Relaxed structures from a DFT study of an α-In2Se3-type monolayer of In2S3; at +4% biaxial strain

They can include metastable forms, forms that only their symmetry keeps from distorting, and reference structures, such as a clean host or a free molecule. Many lattices were held, and may come from another functional.

A free-standing sheet (2 In and 3 S atoms), relaxed in r2SCAN+rVV10:
5
Lattice="3.4852 -2.0122 0 3.4852 2.0122 0 0 0 21" pbc="T T F"
S 5.576 0 7.65
In 0.929 0 8.755
S 3.253 0 10.5
In 5.576 0 12.245
S 0.929 0 13.35

A free-standing sheet (2 In and 3 S atoms), relaxed in r2SCAN+rVV10:
5
Lattice="3.4852 -2.0122 0 3.4852 2.0122 0 0 0 21" pbc="T T F"
S 6.969 0 7.366
In 2.322 0 8.417
S 2.323 0 10.808
In 4.648 0 12.391
S 0.001 0 13.518

A free-standing sheet (2 In and 3 S atoms), relaxed in r2SCAN+rVV10:
5
Lattice="3.4852 -2.0122 0 3.4852 2.0122 0 0 0 21" pbc="T T F"
S 2.788 0 7.422
In 5.112 0 8.475
S 5.112 0 10.867
In 2.788 0 12.45
S 0.465 0 13.577

A free-standing sheet (2 In and 3 S atoms), relaxed in r2SCAN+rVV10:
5
Lattice="3.4852 -2.0122 0 3.4852 2.0122 0 0 0 21" pbc="T T F"
S 5.741 0.069 7.571
In 1.074 0.015 8.674
S 2.863 0.225 10.5
In 5.635 -0.133 12.326
S 0.952 -0.177 13.429

A free-standing sheet (2 In and 3 S atoms), relaxed in r2SCAN+rVV10 while held at one point of the path of reversal:
5
Lattice="3.4852 -2.0122 0 3.4852 2.0122 0 0 0 21" pbc="T T F"
S 5.746 0.075 7.573
In 1.078 0.02 8.677
S 2.864 0.233 10.504
In 5.629 -0.141 12.334
S 0.947 -0.186 13.436

A free-standing sheet (2 In and 3 S atoms), relaxed in r2SCAN with the lattice free:
5
Lattice="3.3677 -1.9444 0 3.3677 1.9444 0 0 0 21" pbc="T T F"
S 0 0 7.339
In 2.245 0 8.474
S 2.245 0 10.861
In 4.49 0 12.492
S 0 0 13.684

A free-standing sheet (2 In and 3 S atoms), relaxed in r2SCAN:
5
Lattice="3.5024 -2.0221 0 3.5024 2.0221 0 0 0 21" pbc="T T F"
S 5.604 0 7.653
In 0.934 0 8.75
S 3.269 0 10.5
In 5.604 0 12.25
S 0.934 0 13.347

A free-standing sheet (2 In and 3 S atoms), relaxed in r2SCAN:
5
Lattice="3.5024 -2.0221 0 3.5024 2.0221 0 0 0 21" pbc="T T F"
S 0.001 0 7.372
In 2.335 0 8.414
S 2.335 0 10.808
In 4.669 0 12.393
S -0.001 0 13.513

A free-standing sheet (2 In and 3 S atoms), relaxed in r2SCAN:
5
Lattice="3.5024 -2.0221 0 3.5024 2.0221 0 0 0 21" pbc="T T F"
S 2.802 0 7.428
In 5.137 0 8.471
S 5.137 0 10.867
In 2.802 0 12.452
S 0.467 0 13.571

A free-standing sheet (2 In and 3 S atoms), relaxed in r2SCAN:
5
Lattice="3.5024 -2.0221 0 3.5024 2.0221 0 0 0 21" pbc="T T F"
S 5.832 0.143 7.543
In 1.131 0.091 8.634
S 2.834 0.251 10.5
In 5.623 -0.217 12.366
S 0.925 -0.269 13.457

A free-standing sheet (2 In and 3 S atoms), relaxed in r2SCAN while held at one point of the path of reversal:
5
Lattice="3.5024 -2.0221 0 3.5024 2.0221 0 0 0 21" pbc="T T F"
S 5.83 0.14 7.549
In 1.13 0.089 8.639
S 2.834 0.251 10.505
In 5.625 -0.214 12.37
S 0.925 -0.266 13.461

A free-standing sheet (2 In and 3 S atoms), relaxed in PBEsol:
5
Lattice="3.4772 -2.0076 0 3.4772 2.0076 0 0 0 21" pbc="T T F"
S 5.564 0 7.663
In 0.927 0 8.773
S 3.245 0 10.5
In 5.564 0 12.227
S 0.927 0 13.337

A free-standing sheet (2 In and 3 S atoms), relaxed in PBEsol:
5
Lattice="3.4772 -2.0076 0 3.4772 2.0076 0 0 0 21" pbc="T T F"
S 0.001 0 7.436
In 2.32 0.001 8.497
S 2.317 -0.001 10.89
In 4.635 0 12.443
S 6.953 0 13.576

A free-standing sheet (2 In and 3 S atoms), relaxed in PBEsol:
5
Lattice="3.4772 -2.0076 0 3.4772 2.0076 0 0 0 21" pbc="T T F"
S 5.927 0 7.547
In 1.251 0 8.634
S 2.761 0 10.594
In 5.494 0 12.299
S 0.794 0 13.426

A free-standing sheet (2 In and 3 S atoms), relaxed in PBEsol:
5
Lattice="3.4772 -2.0076 0 3.4772 2.0076 0 0 0 21" pbc="T T F"
S 2.782 0 7.428
In 5.1 0 8.49
S 5.1 0 10.886
In 2.782 0 12.437
S 0.464 0 13.571

A free-standing sheet (2 In and 3 S atoms), relaxed in PBEsol:
5
Lattice="3.4772 -2.0076 0 3.4772 2.0076 0 0 0 21" pbc="T T F"
S 5.704 0.039 7.592
In 1.049 -0.018 8.701
S 2.871 0.216 10.5
In 5.64 -0.096 12.299
S 0.963 -0.141 13.408

A free-standing sheet (2 In and 3 S atoms), relaxed in PBEsol while held at one point of the path of reversal:
5
Lattice="3.4772 -2.0076 0 3.4772 2.0076 0 0 0 21" pbc="T T F"
S 5.704 0.039 7.597
In 1.048 -0.018 8.706
S 2.872 0.216 10.504
In 5.639 -0.096 12.304
S 0.964 -0.141 13.413

A free-standing sheet (2 In and 3 S atoms), relaxed in LDA:
5
Lattice="3.4453 -1.9891 0 3.4453 1.9891 0 0 0 21" pbc="T T F"
S 5.512 0 7.683
In 0.919 0 8.788
S 3.216 0 10.5
In 5.512 0 12.212
S 0.919 0 13.317

A free-standing sheet (2 In and 3 S atoms), relaxed in LDA:
5
Lattice="3.4453 -1.9891 0 3.4453 1.9891 0 0 0 21" pbc="T T F"
S 0.004 0.001 7.455
In 2.302 0.001 8.51
S 2.295 -0.001 10.889
In 4.59 -0.001 12.427
S 6.886 0 13.557

A free-standing sheet (2 In and 3 S atoms), relaxed in LDA:
5
Lattice="3.4453 -1.9891 0 3.4453 1.9891 0 0 0 21" pbc="T T F"
S 5.738 0 7.608
In 1.114 0 8.696
S 2.795 0 10.547
In 5.543 0 12.265
S 0.887 0 13.384

A free-standing sheet (2 In and 3 S atoms), relaxed in LDA:
5
Lattice="3.4453 -1.9891 0 3.4453 1.9891 0 0 0 21" pbc="T T F"
S 2.756 0 7.448
In 5.053 0 8.503
S 5.053 0 10.884
In 2.756 0 12.422
S 0.459 0 13.551

A free-standing sheet (2 In and 3 S atoms), relaxed in LDA:
5
Lattice="3.4453 -1.9891 0 3.4453 1.9891 0 0 0 21" pbc="T T F"
S 5.632 0.018 7.622
In 1.023 -0.036 8.727
S 2.864 0.203 10.5
In 5.595 -0.073 12.273
S 0.963 -0.113 13.378

A free-standing sheet (2 In and 3 S atoms), relaxed in LDA while held at one point of the path of reversal:
5
Lattice="3.4453 -1.9891 0 3.4453 1.9891 0 0 0 21" pbc="T T F"
S 5.633 0.019 7.626
In 1.023 -0.035 8.731
S 2.865 0.203 10.504
In 5.595 -0.074 12.278
S 0.962 -0.113 13.383
